Relaxed structures from a DFT study of OSiO adsorbed on Si-terminated MnP-type RhSi(011) (axes b < a < c)

They can include metastable forms and reference structures, such as a clean host or a free molecule. Learned potentials proposed many of the starting structures, and made any amorphous part.

A slab (O2Rh48Si49), relaxed in rev-vdW-DF2 with the first 48 atoms held:
99
Lattice="13.2151 0 0 -5.5688 11.9845 0 0 0 22.5" pbc="T T F"
Si 12.645 1.027 6
Si 5.431 1.414 6
Si 7.949 4.023 6
Si 0.735 4.41 6
Si 3.253 7.019 6
Si 9.255 7.406 6
Si -1.443 10.016 6
Si 4.559 10.403 6
Rh 10.353 0.718 6.726
Rh 1.421 2.201 6.726
Rh 5.657 3.714 6.726
Rh 9.94 5.197 6.726
Rh 0.961 6.71 6.726
Rh 5.244 8.194 6.726
Rh -3.735 9.707 6.726
Rh 0.548 11.19 6.726
Rh 3.475 0.243 6.992
Rh 7.711 1.756 6.992
Rh -1.221 3.239 6.992
Rh 3.015 4.752 6.992
Rh 7.298 6.235 6.992
Rh -1.681 7.748 6.992
Rh 2.602 9.231 6.992
Rh 6.838 10.744 6.992
Si 3.701 2.543 7.718
Si 9.702 2.93 7.718
Si -0.995 5.539 7.718
Si 5.006 5.926 7.718
Si 7.524 8.535 7.718
Si 0.31 8.922 7.718
Si 2.828 11.531 7.718
Si -4.386 11.918 7.718
Si 0.161 2.173 8.795
Si 6.162 2.559 8.795
Si 8.68 5.169 8.795
Si 1.466 5.556 8.795
Si 3.984 8.165 8.795
Si -3.23 8.552 8.795
Si -0.712 11.161 8.795
Si 5.289 11.548 8.795
Rh 6.848 0.35 9.521
Rh 11.084 1.863 9.521
Rh 2.152 3.346 9.521
Rh 6.388 4.859 9.521
Rh -2.544 6.343 9.521
Rh 1.692 7.856 9.521
Rh 5.975 9.339 9.521
Rh -3.004 10.852 9.521
Rh 4.232 1.4 9.743
Rh 8.44 2.919 9.735
Rh -0.47 4.388 9.731
Rh 3.745 5.915 9.732
Rh 8.046 7.387 9.735
Rh -0.949 8.914 9.736
Rh 3.35 10.378 9.721
Rh 7.567 11.911 9.729
Si 9.136 0.712 10.459
Si 1.928 1.083 10.479
Si 4.427 3.707 10.479
Si 10.469 4.065 10.47
Si -0.266 6.698 10.486
Si 5.755 7.072 10.487
Si 8.247 9.701 10.478
Si 1.066 10.071 10.477
Si 6.997 3.818 11.627
Si 5.636 0.408 11.677
Si 11.669 0.81 11.694
Si 0.916 3.454 11.666
Si 9.444 6.465 11.671
Si 2.313 6.768 11.664
Si 4.732 9.441 11.658
Si -2.393 9.77 11.663
Rh 7.665 1.6 12.237
Rh 2.429 9.133 12.24
Rh 6.821 10.573 12.248
Rh 3.315 0.157 12.252
Rh -1.384 3.156 12.274
Rh 3.024 4.561 12.264
Rh 7.145 6.16 12.275
Rh -1.68 7.562 12.269
Rh 9.23 4.149 12.437
Rh 4.108 11.617 12.418
Rh 0.711 1.163 12.497
Rh 5.024 2.623 12.498
Rh 0.321 5.627 12.502
Rh 4.544 7.151 12.505
Rh 8.827 8.636 12.5
Rh -0.16 10.133 12.472
Si 2.718 2.329 13.039
Si 6.528 8.343 13.045
Si -4.159 10.94 13.037
Si 5.244 4.938 13.052
Si -1.993 5.319 13.051
Si 0.552 7.925 13.061
Si 9.98 1.964 13.246
Si 1.842 11.217 13.259
Si 7.858 1.38 14.501
O 9.413 1.843 14.884
O 1.883 11.802 14.884

A slab (O2Rh48Si49), relaxed in rev-vdW-DF2 with the first 48 atoms held:
99
Lattice="13.2151 0 0 -5.5688 11.9845 0 0 0 22.5" pbc="T T F"
Si 12.645 1.027 6
Si 5.431 1.414 6
Si 7.949 4.023 6
Si 0.735 4.41 6
Si 3.253 7.019 6
Si 9.255 7.406 6
Si -1.443 10.016 6
Si 4.559 10.403 6
Rh 10.353 0.718 6.726
Rh 1.421 2.201 6.726
Rh 5.657 3.714 6.726
Rh 9.94 5.197 6.726
Rh 0.961 6.71 6.726
Rh 5.244 8.194 6.726
Rh -3.735 9.707 6.726
Rh 0.548 11.19 6.726
Rh 3.475 0.243 6.992
Rh 7.711 1.756 6.992
Rh -1.221 3.239 6.992
Rh 3.015 4.752 6.992
Rh 7.298 6.235 6.992
Rh -1.681 7.748 6.992
Rh 2.602 9.231 6.992
Rh 6.838 10.744 6.992
Si 3.701 2.543 7.718
Si 9.702 2.93 7.718
Si -0.995 5.539 7.718
Si 5.006 5.926 7.718
Si 7.524 8.535 7.718
Si 0.31 8.922 7.718
Si 2.828 11.531 7.718
Si -4.386 11.918 7.718
Si 0.161 2.173 8.795
Si 6.162 2.559 8.795
Si 8.68 5.169 8.795
Si 1.466 5.556 8.795
Si 3.984 8.165 8.795
Si -3.23 8.552 8.795
Si -0.712 11.161 8.795
Si 5.289 11.548 8.795
Rh 6.848 0.35 9.521
Rh 11.084 1.863 9.521
Rh 2.152 3.346 9.521
Rh 6.388 4.859 9.521
Rh -2.544 6.343 9.521
Rh 1.692 7.856 9.521
Rh 5.975 9.339 9.521
Rh -3.004 10.852 9.521
Rh 4.223 1.394 9.732
Rh 8.437 2.917 9.72
Rh -0.473 4.39 9.733
Rh 3.745 5.916 9.735
Rh 8.05 7.388 9.729
Rh -0.955 8.913 9.731
Rh 3.352 10.386 9.736
Rh 7.57 11.919 9.743
Si 9.121 0.716 10.479
Si 1.933 1.083 10.48
Si 4.425 3.705 10.487
Si 10.448 4.091 10.458
Si -0.289 6.713 10.47
Si 5.759 7.073 10.479
Si 8.253 9.696 10.48
Si 1.054 10.072 10.486
Si 0.952 3.46 11.627
Si 5.601 0.457 11.666
Si 11.647 0.79 11.679
Si 7.004 3.776 11.659
Si 9.47 6.43 11.697
Si 2.32 6.796 11.671
Si 4.737 9.439 11.664
Si -2.385 9.777 11.668
Rh 7.697 1.559 12.241
Rh -1.342 3.133 12.232
Rh 7.151 6.149 12.248
Rh 3.3 0.171 12.264
Rh 3.013 4.583 12.275
Rh -1.685 7.565 12.273
Rh 2.435 9.155 12.269
Rh 6.829 10.564 12.251
Rh 9.239 4.129 12.417
Rh 0.312 5.625 12.435
Rh 0.698 1.169 12.5
Rh 5.007 2.641 12.506
Rh 4.549 7.152 12.5
Rh 8.839 8.627 12.498
Rh -0.164 10.154 12.502
Rh 4.127 11.617 12.474
Si 5.252 4.943 13.045
Si 6.542 8.33 13.037
Si -4.165 10.938 13.039
Si 2.706 2.344 13.052
Si 0.531 7.926 13.05
Si 1.824 11.332 13.062
Si -1.985 5.378 13.248
Si 9.838 1.909 13.26
Si 11.615 3.204 14.505
O 10.354 2.189 14.88
O -1.844 4.813 14.88

A slab (O2Rh48Si49), relaxed in rev-vdW-DF2 with the first 48 atoms held:
99
Lattice="13.2151 0 0 -5.5688 11.9845 0 0 0 22.5" pbc="T T F"
Si 12.645 1.027 6
Si 5.431 1.414 6
Si 7.949 4.023 6
Si 0.735 4.41 6
Si 3.253 7.019 6
Si 9.255 7.406 6
Si -1.443 10.016 6
Si 4.559 10.403 6
Rh 10.353 0.718 6.726
Rh 1.421 2.201 6.726
Rh 5.657 3.714 6.726
Rh 9.94 5.197 6.726
Rh 0.961 6.71 6.726
Rh 5.244 8.194 6.726
Rh -3.735 9.707 6.726
Rh 0.548 11.19 6.726
Rh 3.475 0.243 6.992
Rh 7.711 1.756 6.992
Rh -1.221 3.239 6.992
Rh 3.015 4.752 6.992
Rh 7.298 6.235 6.992
Rh -1.681 7.748 6.992
Rh 2.602 9.231 6.992
Rh 6.838 10.744 6.992
Si 3.701 2.543 7.718
Si 9.702 2.93 7.718
Si -0.995 5.539 7.718
Si 5.006 5.926 7.718
Si 7.524 8.535 7.718
Si 0.31 8.922 7.718
Si 2.828 11.531 7.718
Si -4.386 11.918 7.718
Si 0.161 2.173 8.795
Si 6.162 2.559 8.795
Si 8.68 5.169 8.795
Si 1.466 5.556 8.795
Si 3.984 8.165 8.795
Si -3.23 8.552 8.795
Si -0.712 11.161 8.795
Si 5.289 11.548 8.795
Rh 6.848 0.35 9.521
Rh 11.084 1.863 9.521
Rh 2.152 3.346 9.521
Rh 6.388 4.859 9.521
Rh -2.544 6.343 9.521
Rh 1.692 7.856 9.521
Rh 5.975 9.339 9.521
Rh -3.004 10.852 9.521
Rh 4.222 1.401 9.74
Rh 8.442 2.931 9.678
Rh -0.469 4.389 9.743
Rh 3.748 5.905 9.742
Rh 8.047 7.392 9.737
Rh -0.95 8.915 9.735
Rh 3.349 10.371 9.722
Rh 7.569 11.92 9.733
Si 9.172 0.697 10.429
Si 1.921 1.095 10.49
Si 10.467 4.057 10.475
Si -0.264 6.699 10.49
Si 5.745 7.08 10.489
Si 8.241 9.711 10.48
Si 1.068 10.074 10.482
Si 4.445 3.675 10.551
Si 5.597 0.441 11.642
Si 6.975 3.841 11.604
Si 11.637 0.839 11.747
Si 0.911 3.457 11.694
Si 9.445 6.488 11.664
Si 2.325 6.779 11.671
Si 4.721 9.472 11.674
Si -2.394 9.781 11.66
Rh 7.637 1.597 12.014
Rh 3.319 0.188 12.258
Rh -1.427 3.159 12.311
Rh 3.073 4.557 12.289
Rh 7.14 6.189 12.269
Rh -1.677 7.571 12.271
Rh 2.417 9.164 12.268
Rh 6.819 10.6 12.254
Rh 9.201 4.184 12.415
Rh 0.713 1.184 12.511
Rh 0.332 5.636 12.509
Rh 4.541 7.173 12.515
Rh 8.828 8.658 12.502
Rh -0.171 10.16 12.455
Rh 4.087 11.651 12.457
Rh 5.139 2.67 12.826
Si 6.525 8.37 13.046
Si -4.162 10.96 13.046
Si 2.763 2.337 13.088
Si 5.276 4.99 13.137
Si -2 5.331 13.053
Si 0.549 7.951 13.06
Si 9.712 1.989 13.322
Si 1.815 11.332 13.257
Si 7.222 1.723 14.305
O 7.096 0.099 14.75
O 8.793 2.214 14.768

A slab (O2Rh48Si49), relaxed in rev-vdW-DF2 with the first 48 atoms held:
99
Lattice="13.2151 0 0 -5.5688 11.9845 0 0 0 22.5" pbc="T T F"
Si 12.645 1.027 6
Si 5.431 1.414 6
Si 7.949 4.023 6
Si 0.735 4.41 6
Si 3.253 7.019 6
Si 9.255 7.406 6
Si -1.443 10.016 6
Si 4.559 10.403 6
Rh 10.353 0.718 6.726
Rh 1.421 2.201 6.726
Rh 5.657 3.714 6.726
Rh 9.94 5.197 6.726
Rh 0.961 6.71 6.726
Rh 5.244 8.194 6.726
Rh -3.735 9.707 6.726
Rh 0.548 11.19 6.726
Rh 3.475 0.243 6.992
Rh 7.711 1.756 6.992
Rh -1.221 3.239 6.992
Rh 3.015 4.752 6.992
Rh 7.298 6.235 6.992
Rh -1.681 7.748 6.992
Rh 2.602 9.231 6.992
Rh 6.838 10.744 6.992
Si 3.701 2.543 7.718
Si 9.702 2.93 7.718
Si -0.995 5.539 7.718
Si 5.006 5.926 7.718
Si 7.524 8.535 7.718
Si 0.31 8.922 7.718
Si 2.828 11.531 7.718
Si -4.386 11.918 7.718
Si 0.161 2.173 8.795
Si 6.162 2.559 8.795
Si 8.68 5.169 8.795
Si 1.466 5.556 8.795
Si 3.984 8.165 8.795
Si -3.23 8.552 8.795
Si -0.712 11.161 8.795
Si 5.289 11.548 8.795
Rh 6.848 0.35 9.521
Rh 11.084 1.863 9.521
Rh 2.152 3.346 9.521
Rh 6.388 4.859 9.521
Rh -2.544 6.343 9.521
Rh 1.692 7.856 9.521
Rh 5.975 9.339 9.521
Rh -3.004 10.852 9.521
Rh 4.224 1.398 9.732
Rh 8.437 2.925 9.73
Rh -0.471 4.391 9.73
Rh 3.748 5.929 9.747
Rh 8.059 7.39 9.699
Rh -0.952 8.914 9.73
Rh 3.356 10.384 9.73
Rh 7.568 11.908 9.73
Si 5.779 7.082 10.438
Si 9.124 0.71 10.476
Si 1.929 1.084 10.487
Si 4.436 3.703 10.511
Si 10.448 4.078 10.469
Si -0.281 6.7 10.476
Si 8.244 9.695 10.488
Si 1.057 10.075 10.48
Si 2.257 6.75 11.64
Si 5.609 0.482 11.671
Si 11.714 0.782 11.667
Si 0.925 3.452 11.669
Si 6.961 3.819 11.71
Si 9.423 6.459 11.651
Si 4.787 9.419 11.709
Si -2.389 9.792 11.673
Rh -1.387 3.166 12.249
Rh 3.013 4.548 12.247
Rh 7.117 6.177 12.158
Rh 2.435 9.146 12.244
Rh 3.313 0.178 12.266
Rh 7.71 1.589 12.251
Rh -1.69 7.574 12.255
Rh 6.843 10.556 12.256
Rh 4.453 7.113 12.418
Rh 0.717 1.169 12.504
Rh 5.027 2.662 12.539
Rh 9.219 4.163 12.476
Rh 0.303 5.631 12.5
Rh 8.835 8.621 12.491
Rh -0.156 10.163 12.501
Rh 4.144 11.62 12.488
Si 9.935 1.949 13.028
Si -2.007 5.34 13.034
Si 0.527 7.948 13.039
Si 1.845 11.336 13.023
Si 2.713 2.352 13.08
Si -4.167 10.929 13.061
Si 5.241 4.96 13.299
Si 6.577 8.302 13.268
Si 4.829 7.068 14.763
O 5.276 5.444 14.927
O 6.175 8.074 14.898

A slab (O2Rh48Si49), relaxed in rev-vdW-DF2 with the first 48 atoms held:
99
Lattice="13.2151 0 0 -5.5688 11.9845 0 0 0 22.5" pbc="T T F"
Si 12.645 1.027 6
Si 5.431 1.414 6
Si 7.949 4.023 6
Si 0.735 4.41 6
Si 3.253 7.019 6
Si 9.255 7.406 6
Si -1.443 10.016 6
Si 4.559 10.403 6
Rh 10.353 0.718 6.726
Rh 1.421 2.201 6.726
Rh 5.657 3.714 6.726
Rh 9.94 5.197 6.726
Rh 0.961 6.71 6.726
Rh 5.244 8.194 6.726
Rh -3.735 9.707 6.726
Rh 0.548 11.19 6.726
Rh 3.475 0.243 6.992
Rh 7.711 1.756 6.992
Rh -1.221 3.239 6.992
Rh 3.015 4.752 6.992
Rh 7.298 6.235 6.992
Rh -1.681 7.748 6.992
Rh 2.602 9.231 6.992
Rh 6.838 10.744 6.992
Si 3.701 2.543 7.718
Si 9.702 2.93 7.718
Si -0.995 5.539 7.718
Si 5.006 5.926 7.718
Si 7.524 8.535 7.718
Si 0.31 8.922 7.718
Si 2.828 11.531 7.718
Si -4.386 11.918 7.718
Si 0.161 2.173 8.795
Si 6.162 2.559 8.795
Si 8.68 5.169 8.795
Si 1.466 5.556 8.795
Si 3.984 8.165 8.795
Si -3.23 8.552 8.795
Si -0.712 11.161 8.795
Si 5.289 11.548 8.795
Rh 6.848 0.35 9.521
Rh 11.084 1.863 9.521
Rh 2.152 3.346 9.521
Rh 6.388 4.859 9.521
Rh -2.544 6.343 9.521
Rh 1.692 7.856 9.521
Rh 5.975 9.339 9.521
Rh -3.004 10.852 9.521
Rh 4.231 1.396 9.737
Rh 8.436 2.931 9.738
Rh -0.472 4.393 9.737
Rh 3.748 5.913 9.727
Rh 8.045 7.386 9.741
Rh -0.953 8.916 9.734
Rh 3.34 10.38 9.726
Rh 7.567 11.903 9.719
Si 9.093 0.73 10.427
Si 1.937 1.075 10.483
Si 4.439 3.701 10.487
Si 10.444 4.088 10.489
Si -0.278 6.707 10.472
Si 5.783 7.054 10.496
Si 8.259 9.685 10.526
Si 1.033 10.099 10.502
Si 4.815 9.417 11.538
Si 2.292 6.743 11.637
Si 5.666 0.431 11.713
Si 11.731 0.818 11.657
Si 0.927 3.456 11.666
Si 7.025 3.812 11.688
Si 9.39 6.497 11.699
Si -2.388 9.776 11.702
Rh 2.51 9.089 12.239
Rh 6.839 10.613 12.246
Rh 3.342 0.153 12.268
Rh 7.734 1.536 12.27
Rh -1.378 3.17 12.266
Rh 3.023 4.556 12.268
Rh 7.098 6.199 12.348
Rh -1.691 7.577 12.256
Rh 4.506 7.149 12.435
Rh 4.168 11.593 12.419
Rh 0.741 1.173 12.509
Rh 5.046 2.631 12.499
Rh 9.242 4.174 12.512
Rh 0.309 5.633 12.491
Rh 8.77 8.658 12.585
Rh -0.089 10.165 12.567
Si 9.945 1.927 13.037
Si 2.739 2.332 13.038
Si -1.995 5.351 13.043
Si 0.554 7.932 13.039
Si 5.234 4.958 13.065
Si -4.158 10.944 13.066
Si 6.331 8.48 13.362
Si 1.934 11.291 13.375
Si 3.87 9.703 14.039
O 5.259 9.065 14.682
O 2.801 10.719 14.834
